Relaxed structures: P42/mmc PtS(112) on Cmc21 Zn2PN3(100)

2 cells of PtS(112) on 3 of Zn2PN3(100), with [1-10] along [001]; the film is strained by +3.9% and +0.1% in the plane and −3.0% along its normal. The learned potential PET-MAD placed the film on the substrate, for up to three pairs of terminations. DFT then relaxed up to 6 Å on each side of the interface, with the rest of the substrate held and the rest of the film rigid, and the same atoms of each slab alone.

The interface (72 N, 24 P, 48 Pt, 48 S and 48 Zn atoms), relaxed in r2SCAN+rVV10:
240
Lattice="4.9199 0 0 0 16.3134 0 0 0 53.76" pbc="T T F"
N 1.987 1.644 7.265
N 4.447 3.795 7.266
N 1.987 7.081 7.265
N 4.447 9.233 7.266
N 1.987 12.519 7.265
N 4.447 14.67 7.266
Zn 0.092 1.952 7.352
Zn 2.554 3.486 7.354
Zn 0.092 7.389 7.352
Zn 2.554 8.924 7.354
Zn 0.092 12.827 7.352
Zn 2.554 14.362 7.354
N 4.109 0.652 8.635
P 2.394 0.882 8.616
P 4.854 4.558 8.617
N 1.65 4.788 8.636
N 4.109 6.09 8.635
P 2.394 6.32 8.616
P 4.854 9.996 8.617
N 1.65 10.226 8.636
N 4.109 11.527 8.635
P 2.394 11.757 8.616
P 4.854 15.434 8.617
N 1.65 15.664 8.636
N 1.997 1.648 9.994
N 4.457 3.79 9.993
N 1.997 7.086 9.994
N 4.457 9.228 9.993
N 1.997 12.524 9.994
N 4.457 14.666 9.993
Zn 0.005 1.855 10.217
Zn 2.465 3.583 10.217
Zn 0.005 7.293 10.217
Zn 2.465 9.021 10.217
Zn 0.005 12.73 10.217
Zn 2.465 14.459 10.217
Zn 2.457 0.866 11.767
Zn 4.915 4.571 11.767
Zn 2.457 6.304 11.767
Zn 4.915 10.009 11.767
Zn 2.457 11.742 11.767
Zn 4.915 15.446 11.767
N 4.45 1.066 11.971
N 1.99 4.371 11.971
N 4.45 6.504 11.971
N 1.99 9.809 11.971
N 4.45 11.942 11.971
N 1.99 15.247 11.971
P 4.857 1.851 13.315
N 1.639 2.075 13.315
N 4.099 3.363 13.315
P 2.397 3.587 13.315
P 4.857 7.289 13.315
N 1.639 7.513 13.315
N 4.099 8.8 13.315
P 2.397 9.025 13.315
P 4.857 12.727 13.315
N 1.639 12.951 13.315
N 4.099 14.238 13.315
P 2.397 14.462 13.315
N 4.45 1.066 14.659
N 1.99 4.371 14.659
N 4.45 6.504 14.659
N 1.99 9.809 14.659
N 4.45 11.942 14.659
N 1.99 15.247 14.659
Zn 2.459 0.865 14.849
Zn 4.919 4.572 14.849
Zn 2.459 6.303 14.849
Zn 4.919 10.01 14.849
Zn 2.459 11.741 14.849
Zn 4.919 15.448 14.849
Zn 4.919 1.853 16.435
Zn 2.459 3.584 16.435
Zn 4.919 7.291 16.435
Zn 2.459 9.022 16.435
Zn 4.919 12.729 16.435
Zn 2.459 14.46 16.435
N 1.99 1.652 16.625
N 4.45 3.785 16.625
N 1.99 7.09 16.625
N 4.45 9.223 16.625
N 1.99 12.528 16.625
N 4.45 14.661 16.625
N 4.099 0.644 17.969
P 2.397 0.868 17.969
P 4.857 4.57 17.969
N 1.639 4.794 17.969
N 4.099 6.081 17.969
P 2.397 6.306 17.969
P 4.857 10.008 17.969
N 1.639 10.232 17.969
N 4.099 11.519 17.969
P 2.397 11.744 17.969
P 4.857 15.445 17.969
N 1.639 15.67 17.969
N 1.993 1.641 19.319
N 4.449 3.773 19.303
N 1.97 7.101 19.3
N 4.443 9.219 19.309
N 1.99 12.545 19.32
N 4.454 14.678 19.344
Zn 0.007 1.848 19.493
Zn 2.464 3.567 19.475
Zn 4.903 7.292 19.499
Zn 2.458 9.017 19.452
Zn 4.919 12.743 19.531
Zn 2.46 14.482 19.578
Zn 2.414 6.292 21.039
Zn 2.489 0.857 21.082
Zn 0.003 4.564 21.059
Zn 4.885 10.043 21.076
Zn 2.458 11.753 21.086
N 1.992 4.373 21.209
N 1.957 9.817 21.171
Zn 0.022 15.435 21.159
N 4.476 1.072 21.256
N 4.393 6.482 21.27
N 4.452 11.977 21.33
N 2.017 15.24 21.435
P 2.298 9.04 22.544
P 4.888 1.871 22.61
N 1.674 2.105 22.566
N 4.12 3.402 22.596
P 2.405 3.632 22.591
P 4.772 7.327 22.581
N 1.558 7.51 22.56
N 4.011 8.818 22.555
P 4.847 12.686 22.738
N 1.63 12.962 22.758
N 4.141 14.21 22.779
P 2.457 14.471 22.805
N 1.801 9.804 23.824
N 1.98 4.403 23.918
Zn 2.413 6.26 23.941
N 4.374 11.685 23.939
Zn 2.545 0.957 23.985
N 4.515 1.127 23.96
N 4.335 6.588 23.971
Zn 2.37 11.607 23.977
Zn 0.043 4.598 24.067
Zn 4.849 9.751 24.212
N 2.156 15.288 24.187
Zn 0.191 15.595 24.26
Pt 4.344 7.39 25.996
Pt 3.841 11.616 26.05
S 0.001 13.598 26.06
S 2.989 9.323 26.193
Pt 3.477 15.417 26.225
S 2.484 1.206 26.28
S 4.882 5.096 26.41
Pt 3.756 3.114 26.529
S 2.604 11.811 27.983
Pt 1.266 13.856 27.987
S 0.002 15.826 27.981
Pt 1.113 1.597 28.052
Pt 1.347 5.626 28.141
S 0.314 7.725 28.074
Pt 1.63 9.708 28.104
S 2.36 3.564 28.205
S 0.102 10.182 29.844
S 2.702 6.096 29.946
Pt 3.835 8.153 29.887
Pt 3.851 12.227 29.863
S 2.599 14.203 29.882
Pt 3.734 16.225 29.916
S 4.848 1.952 29.99
Pt 3.734 3.991 29.998
S 2.486 0.363 31.781
Pt 1.342 2.403 31.78
S 0.193 4.441 31.781
Pt 1.34 6.48 31.78
S 2.486 8.52 31.781
Pt 1.342 10.56 31.78
S 0.193 12.597 31.781
Pt 1.34 14.637 31.78
Pt 3.801 0.804 33.639
S 2.653 2.841 33.639
Pt 3.8 4.881 33.639
S 0.027 6.921 33.639
Pt 3.801 8.961 33.639
S 2.653 10.998 33.639
Pt 3.8 13.037 33.639
S 0.027 15.078 33.639
S 0.193 1.242 35.498
Pt 1.34 3.281 35.497
S 2.486 5.322 35.498
Pt 1.342 7.362 35.497
S 0.193 9.399 35.498
Pt 1.34 11.438 35.497
S 2.486 13.478 35.498
Pt 1.342 15.518 35.497
Pt 3.8 1.682 37.356
S 0.027 3.723 37.356
Pt 3.801 5.762 37.356
S 2.653 7.8 37.356
Pt 3.8 9.839 37.356
S 0.027 11.879 37.356
Pt 3.801 13.919 37.356
S 2.653 15.956 37.356
Pt 1.34 0.083 39.214
S 2.486 2.123 39.215
Pt 1.342 4.163 39.214
S 0.193 6.2 39.215
Pt 1.34 8.24 39.214
S 2.486 10.28 39.215
Pt 1.342 12.32 39.214
S 0.193 14.357 39.215
S 0.027 0.524 41.073
Pt 3.801 2.564 41.073
S 2.653 4.601 41.073
Pt 3.8 6.64 41.073
S 0.027 8.681 41.073
Pt 3.801 10.72 41.073
S 2.653 12.758 41.073
Pt 3.8 14.797 41.073
Pt 1.383 0.954 42.886
S 0.217 2.972 42.916
Pt 1.299 5.031 42.888
S 2.465 7.049 42.919
Pt 1.383 9.11 42.886
S 0.217 11.129 42.916
Pt 1.299 13.188 42.888
S 2.465 15.206 42.919
S 2.703 1.365 44.747
S 4.896 5.444 44.748
S 2.703 9.522 44.747
S 4.896 13.601 44.748
Pt 3.877 3.362 44.867
Pt 3.724 7.442 44.868
Pt 3.877 11.519 44.867
Pt 3.724 15.599 44.868
Pt 1.12 1.987 46.216
Pt 1.557 6.065 46.217
Pt 1.12 10.144 46.216
Pt 1.557 14.222 46.217
S 2.37 3.945 46.546
S 0.309 8.026 46.55
S 2.37 12.102 46.546
S 0.309 16.183 46.55

The strained slab of P42/mmc PtS(112) alone (48 Pt and 48 S atoms), relaxed in r2SCAN+rVV10:
96
Lattice="4.9199 0 0 0 16.3134 0 0 0 33.6" pbc="T T F"
S 2.739 1.117 6.626
S 4.863 5.196 6.626
S 2.739 9.274 6.626
S 4.863 13.353 6.626
Pt 3.95 3.125 6.915
Pt 3.653 7.204 6.916
Pt 3.95 11.282 6.915
Pt 3.653 15.361 6.916
Pt 1.29 1.637 8.376
Pt 1.392 5.715 8.376
Pt 1.29 9.794 8.376
Pt 1.392 13.871 8.376
S 2.449 3.638 8.465
S 0.234 7.717 8.466
S 2.449 11.795 8.465
S 0.234 15.873 8.466
S 0.007 2.012 10.305
Pt 3.748 4.028 10.333
S 2.676 6.09 10.305
Pt 3.854 8.106 10.332
S 0.007 10.169 10.305
Pt 3.748 12.184 10.333
S 2.676 14.247 10.305
Pt 3.854 16.263 10.333
S 2.488 0.389 12.155
Pt 1.343 2.429 12.155
S 0.194 4.466 12.155
Pt 1.341 6.505 12.155
S 2.488 8.546 12.155
Pt 1.343 10.585 12.155
S 0.194 12.623 12.155
Pt 1.341 14.662 12.155
Pt 3.803 0.83 14.013
S 2.654 2.867 14.014
Pt 3.801 4.906 14.013
S 0.028 6.947 14.013
Pt 3.803 8.986 14.013
S 2.654 11.024 14.014
Pt 3.801 13.063 14.013
S 0.028 15.103 14.013
S 0.194 1.268 15.872
Pt 1.341 3.307 15.872
S 2.488 5.347 15.872
Pt 1.343 7.387 15.871
S 0.194 9.424 15.872
Pt 1.341 11.464 15.872
S 2.488 13.504 15.872
Pt 1.343 15.544 15.871
Pt 3.801 1.708 17.73
S 0.028 3.748 17.73
Pt 3.803 5.788 17.73
S 2.654 7.825 17.731
Pt 3.801 9.864 17.73
S 0.028 11.905 17.73
Pt 3.803 13.944 17.73
S 2.654 15.982 17.731
Pt 1.341 0.108 19.589
S 2.488 2.149 19.589
Pt 1.343 4.189 19.589
S 0.194 6.226 19.589
Pt 1.341 8.265 19.589
S 2.488 10.305 19.589
Pt 1.343 12.345 19.589
S 0.194 14.383 19.589
S 0.028 0.549 21.447
Pt 3.803 2.589 21.447
S 2.654 4.627 21.448
Pt 3.801 6.666 21.447
S 0.028 8.706 21.447
Pt 3.803 10.746 21.447
S 2.654 12.783 21.448
Pt 3.801 14.823 21.447
Pt 1.384 0.979 23.261
S 0.218 2.998 23.29
Pt 1.3 5.057 23.263
S 2.466 7.075 23.293
Pt 1.384 9.136 23.261
S 0.218 11.154 23.29
Pt 1.3 13.214 23.263
S 2.466 15.232 23.293
S 2.704 1.391 25.121
S 4.898 5.47 25.122
S 2.704 9.547 25.121
S 4.898 13.627 25.122
Pt 3.878 3.388 25.241
Pt 3.725 7.468 25.242
Pt 3.878 11.544 25.241
Pt 3.725 15.625 25.242
Pt 1.121 2.013 26.59
Pt 1.559 6.091 26.591
Pt 1.121 10.169 26.59
Pt 1.559 14.247 26.591
S 2.371 3.971 26.921
S 0.31 8.051 26.924
S 2.371 12.127 26.921
S 0.31 16.208 26.924
